Relaxed structures from a DFT study of the reaction Al-O + H2O → Al-OH + H-O of one molecule with one Al-O bond in amorphous Al2SiO5

They can include metastable forms, forms that only their symmetry keeps from distorting, and reference structures, such as a clean host or a free molecule. Many lattices were held, and may come from another functional. Learned potentials proposed many of the starting structures, and made any amorphous part.

A cell of the film with the gas or its products, at a minimum along the reaction's path (28 Al, 2 H, 71 O and 14 Si atoms), relaxed in r2SCAN+rVV10:
115
Lattice="11.0831 -0.0884 0.2983 -0.0924 10.9986 0.2826 0.3009 0.2823 11.0026" pbc="T T T"
O 2.765 7.356 0.733
Si 1.541 8.427 0.727
O 4.692 0.061 0.932
O 0.078 1.504 0.956
Si 4.059 6.4 0.95
O 0.189 7.738 1.241
Al 6.67 7.809 1.254
O 8.835 10.714 1.345
Al 9.496 1.358 1.403
Al 1.641 1.89 1.43
O 1.906 9.708 1.62
O 9.394 4.909 1.732
O 7.031 3.287 1.843
O 5.212 7.153 1.781
O 8.329 7.87 1.849
O 3.675 5.191 1.924
Al 9.77 6.809 1.88
O 6.494 9.419 2.076
O 1.746 3.517 2.277
Al 8.24 9.539 2.441
Si 5.368 10.534 2.542
O 4.359 2.697 2.562
Si 3.309 3.873 2.695
O 6.394 0.694 2.846
Al 8.445 3.877 2.81
O 2.046 0.852 2.943
Al 5.999 2.355 2.937
O 9.145 2.191 2.981
Al 2.519 9.985 3.23
O 4.248 9.951 3.479
O 9.675 6.643 3.646
H 2.191 7.1 3.612
H 3.62 7.879 3.678
O 2.655 8.011 3.693
Al 0.935 4.23 3.835
O 7.63 4.992 3.892
O 1.174 5.973 3.9
O 8.734 9.896 4.028
O 3.028 4.168 4.282
O 0.723 2.511 4.389
O 10.089 4.091 4.426
Si 1.418 0.895 4.523
Al 10.027 2.23 4.558
O 6.509 2.79 4.598
Al 11.052 7.053 4.623
O 11.071 8.778 4.683
O 10.805 0.346 4.78
Al 9.027 5.524 4.964
Si 9.978 9.868 5.009
O 2.03 10.29 4.981
O 5.232 6.041 5.14
Al 6.52 4.583 5.233
Al 3.855 4.907 5.614
Al 7.085 1.602 5.797
O 6.773 8.221 5.778
O 8.874 1.962 5.918
O 6.79 10.9 5.948
O 10.149 6.476 6.038
O 4.077 8.282 5.955
O 1.883 1.273 6.089
Si 5.382 7.395 6.149
Al 2.541 9.047 6.184
O 7.82 5.12 6.316
O 5.137 3.961 6.374
Si 7.415 9.545 6.47
O 9.158 9.69 6.496
O 2.616 5.291 6.67
O 1.151 8.097 6.868
O 6.596 2.13 7.395
Si 1.106 1.222 7.485
Al 9.22 2.227 7.642
Al 10.578 6.988 7.634
O 5.492 6.85 7.66
O 2.671 9.863 7.788
O 11.069 2.352 7.869
Si 5.609 3.346 7.854
O 0.196 10.793 7.948
O 0.418 5.684 8.015
Al 7.991 5.15 8.126
Si 2.063 5.521 8.129
O 7.402 9.403 8.088
O 9.252 3.869 8.229
Al 1.072 9.177 8.371
Al 9.526 10.116 8.405
O 8.961 0.764 8.54
O 8.869 6.646 8.479
O 4.211 3.035 8.599
O 6.482 4.43 8.622
O 10.453 8.421 8.733
O 2.055 1.452 8.753
Al 10.978 3.925 8.863
O 1.885 4.018 8.896
O 2.824 6.681 8.887
Al 4.535 7.021 9.104
Al 3.437 9.985 9.347
O 4.372 0.438 9.446
Si 2.857 2.718 9.416
O 4.778 8.81 9.44
Al 6.481 9.304 9.562
Al 8.989 7.872 9.856
O 1.865 9.271 10.091
O 9.065 9.696 10.096
Al 8.596 0.334 10.339
O 6.72 10.875 10.41
Si 5.498 0.863 10.499
O 6.042 2.36 10.527
O 10.716 4.207 10.539
O 4.91 6.164 10.543
O 7.233 8.013 10.503
O 8.112 4.806 10.577
O 8.728 2.073 10.984
O 2.926 2.534 10.995
O 9.83 6.793 10.982
Al 7.401 3.279 11.073
Si 9.591 5.173 11.086

A cell of the film after the reaction (28 Al, 2 H, 71 O and 14 Si atoms), relaxed in r2SCAN+rVV10:
115
Lattice="11.0831 -0.0884 0.2983 -0.0924 10.9986 0.2826 0.3009 0.2823 11.0026" pbc="T T T"
Si 1.604 8.488 0.718
O 2.98 7.614 0.843
O 4.642 0.035 0.911
O 0.11 1.487 0.939
Si 4.091 6.43 0.995
O 0.328 7.622 1.146
Al 6.735 7.741 1.3
Al 9.529 1.331 1.402
Al 1.693 1.812 1.401
O 8.8 10.703 1.383
O 9.474 4.911 1.743
O 1.748 9.76 1.685
O 5.389 6.875 1.826
O 7.117 3.24 1.874
Al 9.846 6.843 1.854
O 8.382 7.9 1.92
O 3.368 5.349 1.969
O 6.428 9.364 2.104
O 4.453 2.839 2.345
O 1.791 3.439 2.266
Al 8.17 9.566 2.504
Si 5.247 10.456 2.547
Si 3.344 3.908 2.675
Al 8.518 3.884 2.845
O 6.196 0.646 2.923
Al 6.008 2.351 2.922
O 2.032 0.863 2.976
O 9.166 2.139 2.977
H 1.93 5.94 3.032
Al 2.372 9.953 3.306
O 4.1 9.779 3.392
Al 0.723 4.068 3.596
O 1.185 5.761 3.644
O 9.917 6.693 3.608
O 7.707 5.093 3.847
H 2.847 7.59 3.946
O 2.04 8.108 4.096
O 8.591 10.037 4.092
O 3.256 4.127 4.269
O 10.016 4.061 4.298
Al 0.282 7.289 4.251
O 0.666 2.518 4.383
Si 1.39 0.929 4.556
Al 9.972 2.153 4.578
O 6.55 2.84 4.572
O 10.744 0.399 4.827
O 10.887 8.864 4.756
Al 9.158 5.636 4.892
O 5.299 6.054 5.143
Si 9.841 9.958 5.068
O 1.967 10.372 5.05
Al 6.609 4.666 5.191
Al 3.948 4.891 5.633
Al 7.063 1.667 5.823
O 6.743 8.294 5.792
O 8.852 1.985 5.943
O 10.421 6.427 5.942
O 4.046 8.252 5.868
O 1.861 1.379 6.095
Si 5.371 7.423 6.132
Al 2.501 8.999 6.091
O 6.685 10.975 6.05
O 7.93 5.211 6.259
O 5.249 3.981 6.393
Si 7.325 9.613 6.547
O 9.066 9.789 6.569
O 2.68 5.311 6.651
O 1.166 8.085 6.879
Si 1.107 1.265 7.498
O 6.749 2.241 7.465
Al 10.659 7.009 7.575
Al 9.133 2.247 7.689
O 5.447 6.886 7.651
O 2.714 9.828 7.739
O 11.036 2.352 7.917
Si 5.69 3.425 7.894
O 0.446 5.677 7.992
O 0.24 10.813 7.953
Al 8.043 5.209 8.06
Si 2.089 5.524 8.105
O 7.302 9.392 8.139
O 9.252 3.901 8.236
O 8.925 6.688 8.419
Al 1.123 9.184 8.358
Al 9.586 10.144 8.427
O 8.963 0.756 8.564
O 4.287 3.074 8.615
O 6.529 4.554 8.628
O 2.111 1.469 8.729
O 10.492 8.441 8.719
Al 10.982 3.939 8.854
O 1.932 4.023 8.876
O 2.803 6.698 8.89
Al 4.517 7.024 9.116
Al 3.485 10.005 9.289
O 4.442 0.45 9.394
Si 2.909 2.734 9.397
O 4.778 8.797 9.487
Al 6.471 9.285 9.637
Al 9.018 7.879 9.827
O 1.927 9.319 10.087
O 9.093 9.692 10.099
Al 8.606 0.317 10.357
Si 5.518 0.86 10.509
O 6.096 2.348 10.548
O 10.754 4.236 10.531
O 7.268 7.996 10.541
O 6.739 10.856 10.475
O 8.139 4.799 10.631
O 4.822 6.144 10.568
O 8.784 2.059 10.975
O 2.966 2.51 10.973
O 9.82 6.808 10.986
Al 7.46 3.261 11.108
Si 9.621 5.179 11.103

A cell of the film with the gas or its products, at a minimum along the reaction's path (28 Al, 2 H, 71 O and 14 Si atoms), relaxed in r2SCAN+rVV10:
115
Lattice="10.8393 -0.0528 -0.0692 -0.0423 11.0346 0.3796 -0.0398 0.3741 11.6081" pbc="T T T"
Al 4.489 9.555 0.321
O 4.145 0.228 0.481
O 2.942 8.816 0.469
Si 4.415 4.227 0.587
O 5.686 5.195 0.651
O 6.963 7.472 0.671
O 7.393 0.568 0.796
O 0.236 8.724 0.774
Al 9.76 9.809 0.804
O 10.189 0.425 0.886
Si 0.42 4 1.38
Si 1.681 8.917 1.47
O 10.073 2.94 1.748
O 0.174 5.523 1.686
O 5.418 9.43 1.834
O 1.743 3.29 1.934
Al 6.942 8.594 1.944
O 6.958 2.902 2.024
O 8.59 9.254 2.021
Si 7.224 1.352 2.139
Si 10.132 1.374 2.145
O 4.344 3.873 2.224
O 1.56 10.269 2.328
Al 4.469 10.874 2.644
O 1.992 7.698 2.657
O 6.036 0.594 3.008
O 3.288 1.189 2.973
O 8.67 1.188 2.982
Al 3.049 2.922 2.976
Al 5.982 3.867 3.036
Al 0.563 6.585 3.016
Al 1.859 0.137 3.387
O 0.244 1.028 3.485
O 6.713 5.295 3.562
O 10.209 7.505 3.645
O 7.231 7.906 3.622
Al 8.954 8.623 3.68
O 3.616 9.738 3.771
O 4.762 7.023 3.889
Al 3.318 7.966 3.896
O 1.392 5.512 4.12
Si 6.289 6.669 4.245
O 5.46 2.791 4.351
Al 9.33 0.775 4.69
O 2.952 3.498 4.742
Al 5.952 0.894 4.813
O 8.978 9.986 4.771
O 9.658 2.633 5.107
H 8.864 3.144 5.343
Si 1.87 4.708 5.373
O 7.605 1.106 5.546
O 5.388 10.232 5.538
O 2.051 10.847 5.507
H 10.445 3.068 5.564
O 2.93 8.196 5.639
Si 4.412 3.076 5.689
Al 3.598 9.904 5.675
O 6.715 6.527 5.843
O 4.621 1.442 5.959
O 5.021 4.511 6.152
O 0.723 4.048 6.331
O 2.703 5.643 6.425
O 10.263 11.141 6.446
Al 9.101 9.701 6.581
O 9.277 7.901 6.68
O 7.416 9.438 6.949
Al 7.492 7.653 7.031
Al 1.053 10.694 6.971
Al 6.488 4.982 7.099
Al 2.142 7.491 7.127
O 3.543 2.989 7.243
O 7.218 3.382 7.236
Al 7.523 1.672 7.289
Al 5.718 9.834 7.262
Al 3.645 1.042 7.447
O 1.061 8.977 7.452
O 3.895 10.278 7.48
O 1.87 0.912 7.641
Al 3.659 4.727 7.654
O 0.638 6.557 7.73
O 6.246 0.34 7.8
O 5.746 8.086 7.851
Al 0.675 4.805 7.965
O 7.675 6.123 8.035
Al 10.457 7.972 8.048
O 8.807 1.103 8.328
O 5.111 5.532 8.342
O 9.675 9.685 8.42
O 3.277 7.378 8.463
Si 4.807 7.126 8.779
O 0.24 3.113 8.892
O 2.265 4.708 8.865
Al 1.234 1.635 9.111
O 4.207 1.126 9.219
O 9.67 4.882 9.174
Si 5.715 0.425 9.344
Si 8.613 6.144 9.382
Si 9.575 10.933 9.418
O 9.544 7.406 9.458
O 0.215 0.399 9.668
O 6.606 1.562 9.979
Si 10.116 3.589 10.052
O 5.31 7.237 10.307
O 2.257 2.382 10.386
Al 2.155 4.187 10.526
O 5.431 10.08 10.49
O 7.648 5.895 10.639
O 9.035 2.712 10.721
Al 8.049 1.302 10.882
Al 3.862 1.821 10.873
O 8.78 10.691 10.883
O 0.429 4.208 11.242
O 4.632 3.268 11.346
Si 6.41 6.673 11.364
O 3.01 5.212 11.615

A cell of the film with the gas or its products, at a minimum along the reaction's path (28 Al, 2 H, 71 O and 14 Si atoms), relaxed in r2SCAN+rVV10:
115
Lattice="10.8393 -0.0528 -0.0692 -0.0423 11.0346 0.3796 -0.0398 0.3741 11.6081" pbc="T T T"
O 2.967 8.753 0.43
Al 4.501 9.522 0.35
O 4.135 0.188 0.494
Si 4.46 4.184 0.587
O 5.732 5.15 0.611
O 10.217 0.413 0.745
O 6.966 7.451 0.703
O 0.248 8.684 0.727
Al 9.775 9.773 0.742
O 7.33 0.631 0.752
Si 0.455 4.004 1.388
Si 1.696 8.885 1.416
O 10.12 2.91 1.702
O 0.184 5.52 1.7
O 5.438 9.429 1.864
Si 10.176 1.338 2.02
O 1.78 3.31 1.957
Al 6.964 8.594 1.951
O 8.61 9.27 1.994
O 7.05 2.907 2.138
Si 7.284 1.348 2.151
O 4.381 3.886 2.232
O 1.584 10.265 2.228
O 2.001 7.701 2.638
Al 4.531 10.889 2.642
O 8.76 1.059 2.874
O 6.082 0.61 3.027
O 3.349 1.204 2.954
Al 3.089 2.941 3.009
Al 0.575 6.588 3.021
Al 6.01 3.881 3.071
O 0.34 0.952 3.342
O 6.694 5.341 3.564
O 10.235 7.535 3.626
O 7.261 7.94 3.636
Al 8.979 8.642 3.663
O 3.567 9.779 3.747
Al 1.954 11.086 3.699
O 4.78 7.103 3.886
Al 3.305 7.981 3.892
O 1.409 5.555 4.144
Si 6.294 6.712 4.257
O 5.384 2.816 4.353
Al 9.804 0.677 4.496
O 9.071 10.017 4.742
Al 5.84 0.984 4.811
O 2.923 3.524 4.777
O 9.421 2.358 4.958
H 8.123 1.987 5.37
Si 1.83 4.733 5.409
O 5.354 10.292 5.519
O 2.057 10.857 5.481
H 9.987 2.842 5.582
O 2.928 8.219 5.633
O 7.346 1.352 5.734
Si 4.367 3.122 5.726
Al 3.589 9.922 5.686
O 4.5 1.47 5.943
O 6.699 6.577 5.856
O 5.03 4.541 6.157
O 0.697 4.086 6.363
O 2.707 5.676 6.435
O 10.375 11.097 6.433
Al 9.118 9.753 6.564
O 9.288 7.947 6.664
O 7.412 9.491 6.854
Al 7.508 7.703 7.014
Al 1.143 10.684 7.001
Al 2.153 7.494 7.134
Al 6.466 5.033 7.153
Al 5.717 9.863 7.232
O 3.576 3.032 7.316
Al 3.661 1.064 7.488
O 7.119 3.462 7.512
O 1.101 8.988 7.492
O 3.877 10.29 7.481
Al 7.395 1.767 7.551
O 1.896 0.936 7.662
Al 3.644 4.778 7.687
O 0.635 6.589 7.722
O 6.188 0.315 7.822
O 5.773 8.147 7.877
Al 0.633 4.839 7.971
O 7.687 6.191 8.038
Al 10.468 8.005 8.036
O 8.834 1.123 8.3
O 5.101 5.591 8.355
O 9.65 9.704 8.394
O 3.293 7.427 8.472
Si 4.821 7.183 8.795
O 0.237 3.122 8.913
O 2.235 4.754 8.873
Al 1.223 1.65 9.117
O 9.702 4.92 9.162
O 4.212 1.103 9.277
Si 5.714 0.399 9.381
Si 8.638 6.187 9.372
Si 9.574 10.947 9.395
O 9.576 7.443 9.462
O 0.221 0.386 9.649
O 6.697 1.557 9.849
Si 10.118 3.621 10.057
O 5.333 7.268 10.323
O 2.254 2.397 10.394
Al 2.146 4.203 10.516
O 7.686 5.924 10.634
O 5.487 10.075 10.56
O 9.022 2.755 10.719
Al 8.077 1.315 10.873
Al 3.828 1.801 10.917
O 8.767 10.685 10.851
O 0.44 4.234 11.247
O 4.684 3.19 11.408
Si 6.433 6.669 11.363
O 3.066 5.17 11.594

A cell of the film after the reaction (28 Al, 2 H, 71 O and 14 Si atoms), relaxed in r2SCAN+rVV10:
115
Lattice="10.8393 -0.0528 -0.0692 -0.0423 11.0346 0.3796 -0.0398 0.3741 11.6081" pbc="T T T"
Al 4.465 9.529 0.326
O 2.917 8.789 0.437
O 4.098 0.186 0.512
Si 4.436 4.19 0.641
O 5.707 5.159 0.664
O 6.977 7.441 0.691
O 0.203 8.748 0.689
Al 9.738 9.849 0.717
O 10.208 0.447 0.833
O 7.406 0.644 0.819
Si 0.422 4.019 1.373
Si 1.638 8.916 1.411
O 10.069 2.957 1.725
O 0.161 5.534 1.695
O 5.413 9.419 1.837
Al 6.949 8.609 1.914
O 1.734 3.308 1.96
O 8.591 9.296 1.974
Si 10.131 1.389 2.083
O 6.999 2.921 2.143
Si 7.254 1.368 2.2
O 4.36 3.88 2.294
O 1.506 10.271 2.268
O 1.948 7.703 2.607
Al 4.487 10.86 2.624
O 6.029 0.593 3.014
O 3.305 1.198 2.964
O 8.726 1.171 3
Al 3.038 2.931 3.008
Al 0.545 6.592 3.024
Al 5.999 3.884 3.129
O 0.282 1.044 3.433
O 6.693 5.349 3.598
O 10.192 7.526 3.63
O 7.237 7.964 3.605
Al 8.96 8.664 3.638
O 3.543 9.744 3.716
Al 1.879 11.117 3.712
Al 3.264 7.949 3.848
O 4.756 7.093 3.852
O 1.419 5.56 4.134
Si 6.276 6.744 4.232
O 5.494 2.78 4.439
Al 9.724 0.703 4.584
Al 5.736 0.913 4.783
O 2.945 3.516 4.776
O 9.045 10.01 4.764
Si 1.862 4.726 5.386
O 1.996 10.795 5.447
O 9.474 2.321 5.479
O 5.305 10.207 5.52
O 7.353 0.996 5.639
O 2.863 8.156 5.587
Al 3.524 9.862 5.625
H 10.257 2.893 5.667
Si 4.39 3.077 5.743
O 4.341 1.395 5.821
O 6.679 6.652 5.841
O 5.019 4.544 6.129
O 0.716 4.058 6.325
O 10.4 11.033 6.448
H 7.333 11.101 6.403
O 2.704 5.636 6.457
Al 9.167 9.703 6.591
O 9.264 7.931 6.715
Al 8.214 2.17 6.802
O 7.397 9.574 6.888
Al 6.509 5.105 7.02
Al 7.483 7.748 7.047
Al 1.196 10.659 7.027
O 7.422 3.642 7.082
Al 2.144 7.481 7.139
Al 5.589 9.808 7.26
O 3.721 2.98 7.353
O 3.717 10.16 7.412
Al 3.762 0.947 7.495
O 1.081 8.959 7.529
O 1.951 0.954 7.632
Al 3.703 4.742 7.676
O 0.632 6.564 7.739
O 5.847 0.276 7.779
Al 0.697 4.815 7.948
O 5.781 8.132 7.896
O 7.666 6.236 8.047
O 8.793 1.166 8.133
Al 10.462 7.986 8.094
O 5.155 5.569 8.323
O 9.617 9.706 8.43
O 3.311 7.384 8.455
Si 4.834 7.138 8.799
O 0.254 3.153 8.88
O 2.289 4.719 8.868
Al 1.278 1.677 9.082
O 9.648 4.902 9.156
O 4.102 1.031 9.344
Si 9.534 11.036 9.328
Si 5.653 0.388 9.366
Si 8.611 6.176 9.381
O 9.57 7.418 9.507
O 0.186 0.472 9.573
O 6.555 1.537 9.953
Si 10.113 3.62 10.035
O 5.309 7.221 10.333
O 2.234 2.417 10.422
Al 2.155 4.212 10.532
O 7.653 5.888 10.637
O 5.466 10.044 10.553
O 9.025 2.728 10.676
O 8.753 10.799 10.81
Al 7.982 1.363 10.868
Al 3.814 1.801 10.934
O 0.421 4.243 11.238
Si 6.418 6.647 11.38
O 4.646 3.197 11.461
O 3.043 5.181 11.641

A cell of the film with the gas or its products, at a minimum along the reaction's path (28 Al, 2 H, 71 O and 14 Si atoms), relaxed in r2SCAN+rVV10:
115
Lattice="10.8393 -0.0528 -0.0692 -0.0423 11.0346 0.3796 -0.0398 0.3741 11.6081" pbc="T T T"
O 4.598 2.659 0.302
Al 4.464 9.514 0.361
O 4.062 0.143 0.508
O 5.705 5.059 0.538
O 2.911 8.779 0.504
Si 4.393 4.173 0.747
O 7.383 0.664 0.804
O 6.877 7.4 0.802
O 0.209 8.768 0.804
Al 9.727 9.842 0.821
O 10.166 0.454 0.914
Si 0.448 4.012 1.431
Si 1.654 8.948 1.504
O 10.077 2.974 1.796
O 0.231 5.532 1.754
O 5.404 9.445 1.88
O 1.756 3.288 1.998
Al 6.908 8.599 1.997
O 8.563 9.252 2.031
O 6.954 2.982 2.117
Si 7.188 1.427 2.154
Si 10.11 1.407 2.162
O 4.315 4.093 2.408
O 1.527 10.311 2.358
O 1.966 7.751 2.704
Al 4.45 10.896 2.666
O 6.026 0.641 3.018
O 3.286 1.231 3.017
O 8.645 1.225 3.002
Al 3.074 2.976 3.052
Al 5.974 3.923 3.15
Al 0.608 6.581 3.092
Al 1.857 0.176 3.415
O 0.169 1.039 3.545
O 6.718 5.341 3.659
O 10.184 7.437 3.673
O 7.217 7.937 3.673
Al 8.95 8.561 3.667
O 3.585 9.77 3.8
O 4.751 7.071 3.932
Al 3.29 7.985 3.944
O 1.54 5.627 4.213
Si 6.269 6.719 4.31
O 5.411 2.792 4.39
Al 9.305 0.61 4.605
Al 5.976 0.975 4.832
O 2.965 3.531 4.801
O 9.026 9.903 4.769
O 7.7 1.198 5.528
Si 1.918 4.767 5.48
O 5.387 10.319 5.532
O 2.05 10.911 5.539
O 2.937 8.24 5.686
Al 3.597 9.947 5.695
Si 4.377 3.07 5.761
O 6.678 6.591 5.911
O 10.27 0.169 6.052
O 4.766 1.495 6.119
O 5.052 4.435 6.294
O 0.735 4.138 6.371
O 2.788 5.662 6.554
Al 9.133 9.7 6.617
O 9.281 7.919 6.757
O 7.43 9.498 6.864
Al 1.028 10.741 6.984
Al 6.512 5.053 7.146
Al 7.485 7.718 7.083
O 3.397 2.954 7.219
Al 2.175 7.525 7.185
Al 7.577 1.748 7.293
Al 5.749 9.925 7.253
O 7.2 3.433 7.421
O 1.034 9.027 7.442
Al 3.612 1.061 7.489
O 3.914 10.33 7.483
O 1.837 0.889 7.708
Al 3.754 4.644 7.801
O 0.677 6.614 7.812
O 6.325 0.342 7.866
Al 0.735 4.854 7.978
O 5.809 8.251 7.958
O 7.701 6.186 8.074
Al 10.482 8.007 8.1
O 5.115 5.788 8.246
O 8.813 1.177 8.391
O 9.679 9.755 8.442
O 3.274 7.61 8.548
Si 4.797 7.298 8.812
O 2.286 4.754 8.927
O 0.255 3.16 8.953
Al 1.221 1.662 9.157
O 9.68 4.948 9.244
O 4.19 1.077 9.265
H 5.579 2.996 9.292
Si 5.708 0.405 9.378
O 4.853 3.665 9.354
Si 8.633 6.212 9.421
O 9.558 7.48 9.519
Si 9.567 10.987 9.461
O 0.19 0.447 9.752
H 5.291 4.403 9.812
O 6.529 1.624 10.014
Si 10.114 3.641 10.09
O 2.276 2.394 10.415
O 5.283 7.286 10.362
Al 2.137 4.183 10.553
O 5.474 10.085 10.572
O 7.643 5.962 10.657
O 9.008 2.779 10.751
Al 8.024 1.367 10.876
O 8.735 10.738 10.907
Al 3.845 1.801 10.959
O 0.433 4.22 11.301
Si 6.375 6.669 11.395
O 3.063 5.143 11.625

A cell of the film with the gas or its products, at a minimum along the reaction's path (28 Al, 2 H, 71 O and 14 Si atoms), relaxed in r2SCAN+rVV10:
115
Lattice="10.8393 -0.0528 -0.0692 -0.0423 11.0346 0.3796 -0.0398 0.3741 11.6081" pbc="T T T"
Al 4.503 9.652 0.391
O 4.122 0.339 0.533
O 2.968 8.9 0.541
Si 4.385 4.3 0.675
O 5.617 5.312 0.686
O 6.808 7.687 0.694
O 0.278 8.713 0.777
Al 9.816 9.781 0.847
O 10.107 0.451 0.895
O 7.355 0.573 0.887
Si 0.439 4.012 1.442
Si 1.69 8.966 1.511
O 0.2 5.534 1.736
O 10.085 2.952 1.81
O 5.4 9.593 1.925
O 1.741 3.297 2.038
Al 6.929 8.77 1.977
O 8.641 9.269 2.048
O 6.975 2.97 2.071
Si 7.199 1.416 2.199
Si 10.117 1.386 2.175
O 4.376 3.887 2.288
O 1.483 10.327 2.357
O 1.977 7.767 2.698
Al 4.446 10.983 2.709
O 8.658 1.211 3.026
O 3.272 1.252 3.048
O 6.011 0.698 3.086
Al 3.07 2.985 3.072
Al 6.023 3.934 3.129
Al 0.613 6.583 3.06
Al 1.884 0.133 3.445
O 0.171 0.983 3.546
O 7.206 7.976 3.55
O 6.671 5.404 3.6
O 10.209 7.427 3.683
Al 8.937 8.511 3.671
O 4.717 7.119 3.753
O 3.541 9.847 3.815
Al 3.3 8.047 3.92
O 1.524 5.564 4.143
Si 6.227 6.803 4.231
O 5.538 2.876 4.469
Al 9.318 0.526 4.603
O 3.087 3.594 4.813
O 8.988 9.83 4.802
Al 5.996 0.96 4.892
Si 1.944 4.756 5.421
O 7.734 1.063 5.505
O 5.391 10.3 5.591
O 2.05 10.914 5.581
O 2.955 8.258 5.667
Al 3.601 9.966 5.747
Si 4.502 3.141 5.816
O 6.549 6.882 5.784
O 4.728 1.518 6.095
O 0.817 4.067 6.336
O 10.227 11.139 6.436
O 5.17 4.467 6.493
O 2.78 5.715 6.469
Al 9.111 9.632 6.647
O 9.231 7.85 6.766
O 7.429 9.46 7.028
Al 1.024 10.715 7.018
Al 2.133 7.518 7.126
Al 7.408 7.644 7.064
Al 7.702 1.569 7.255
O 3.474 3.029 7.291
O 7.392 3.229 7.271
Al 5.733 9.873 7.324
O 1.014 8.971 7.394
Al 3.631 1.116 7.506
O 3.909 10.363 7.541
O 1.847 0.924 7.717
Al 6.504 4.652 7.739
Al 3.668 4.777 7.732
O 0.637 6.539 7.756
O 6.338 0.352 7.856
Al 0.735 4.788 7.931
O 5.718 8.178 8.001
O 7.594 6.114 8.096
Al 10.454 7.928 8.077
O 8.92 1.055 8.371
O 4.962 5.672 8.547
O 3.18 7.565 8.517
O 9.776 9.679 8.461
O 0.207 3.206 8.945
O 2.263 4.765 8.917
Si 4.688 7.27 8.879
Al 1.195 1.698 9.155
O 4.314 1.261 9.256
Si 5.782 0.476 9.38
O 9.477 4.9 9.373
O 6.439 3.925 9.456
Si 8.525 6.222 9.466
O 9.535 7.423 9.498
Si 9.648 10.895 9.489
H 6.727 2.978 9.608
O 0.254 0.425 9.784
O 6.76 1.521 10.068
Si 10.074 3.636 10.129
H 5.802 4.1 10.172
O 2.262 2.446 10.402
O 5.094 7.415 10.439
Al 2.115 4.248 10.565
O 5.434 10.174 10.561
O 7.519 6.163 10.705
O 9.075 2.67 10.806
Al 3.86 1.903 10.904
O 8.825 10.622 10.937
Al 8.181 1.221 11.039
O 0.418 4.223 11.31
O 4.656 3.369 11.369
Si 6.259 6.872 11.424
O 2.948 5.216 11.72

A cell of the film after the reaction (28 Al, 2 H, 71 O and 14 Si atoms), relaxed in r2SCAN+rVV10:
115
Lattice="10.8393 -0.0528 -0.0692 -0.0423 11.0346 0.3796 -0.0398 0.3741 11.6081" pbc="T T T"
O 3.212 4.729 0.216
O 4.385 0.397 0.413
O 2.895 9.067 0.498
O 6.967 7.443 0.633
O 5.843 5.073 0.662
O 0.21 8.793 0.654
Al 9.722 9.839 0.691
O 9.87 0.548 0.755
O 7.101 1.57 0.777
Si 4.473 4.418 1.151
O 4.689 2.788 1.26
Si 0.675 3.958 1.416
Si 1.604 8.991 1.457
O 10.205 2.985 1.742
O 0.368 5.486 1.66
O 5.421 9.485 1.772
Al 6.901 8.597 1.873
O 8.522 9.351 1.893
Si 10.084 1.436 2.081
O 1.91 3.246 2.129
Si 7.139 1.749 2.383
O 1.305 10.3 2.356
O 1.958 7.74 2.584
Al 4.476 10.918 2.632
O 4.276 4.585 2.776
O 3.257 1.109 2.913
O 8.635 1.223 2.907
O 6.058 0.663 2.974
Al 3.404 2.895 3.023
O 7.058 3.186 2.956
Al 0.581 6.559 2.996
Al 1.804 0.201 3.35
O 10.157 7.505 3.439
O 0.114 1.019 3.46
O 6.789 5.613 3.483
Al 8.952 8.652 3.527
O 7.212 8.134 3.606
Al 5.856 4.193 3.726
O 3.564 9.733 3.682
Al 3.248 7.97 3.855
O 4.783 7.228 3.995
O 4.925 2.599 4.18
O 1.363 5.647 4.242
Si 6.322 6.894 4.263
Al 9.275 0.634 4.534
O 9.079 9.93 4.684
Al 5.834 1.015 4.784
O 2.845 3.535 4.902
O 7.618 1.202 5.428
Si 1.822 4.777 5.475
O 5.333 10.362 5.468
O 2.042 10.911 5.469
O 5.455 4.399 5.575
O 2.829 8.262 5.58
Al 3.568 9.91 5.565
Si 4.306 3.177 5.774
O 6.758 6.643 5.847
O 10.251 0.195 5.994
O 4.693 1.573 6.185
O 2.749 5.786 6.416
O 0.724 4.214 6.509
Al 9.143 9.688 6.518
O 9.372 7.921 6.693
O 7.436 9.424 6.688
Al 1.014 10.782 6.905
Al 6.563 4.984 6.969
Al 7.6 7.663 7.038
Al 2.16 7.556 7.106
Al 7.548 1.719 7.2
Al 5.793 9.854 7.159
O 7.152 3.379 7.331
O 3.763 3.454 7.305
Al 3.667 0.804 7.424
O 3.93 10.139 7.387
O 1.071 9.09 7.47
O 1.903 0.952 7.576
O 6.399 0.264 7.822
Al 3.518 5.095 7.857
O 0.736 6.67 7.862
O 5.911 8.185 7.932
O 7.81 6.088 7.996
Al 0.668 4.894 8.136
O 5.225 5.609 8.075
Al 10.501 8.048 8.095
O 8.809 1.217 8.285
O 3.407 7.252 8.385
O 9.579 9.753 8.366
Si 4.972 7.138 8.724
O 4.237 1.057 9.028
O 0.326 3.082 8.954
Al 1.243 1.582 9.092
O 2.268 4.753 9.072
Si 5.671 0.374 9.293
O 9.916 4.972 9.27
H 4.566 2.956 9.424
Si 8.713 6.141 9.374
Si 9.499 11.01 9.362
O 9.524 7.489 9.462
O 0.175 0.354 9.602
O 6.496 1.469 10.191
Si 10.318 3.622 10.152
O 4.492 3.345 10.319
O 5.378 7.064 10.27
O 5.411 10.022 10.442
O 2.203 2.152 10.492
Al 2.681 3.961 10.602
O 7.75 5.848 10.625
O 9.052 2.864 10.653
O 8.682 10.797 10.841
Al 8.151 1.45 11.023
H 2.815 1.541 10.955
O 0.662 4.083 11.323
Si 6.489 6.579 11.363
Al 5.319 2.201 11.528
Al 4.436 10.074 11.882
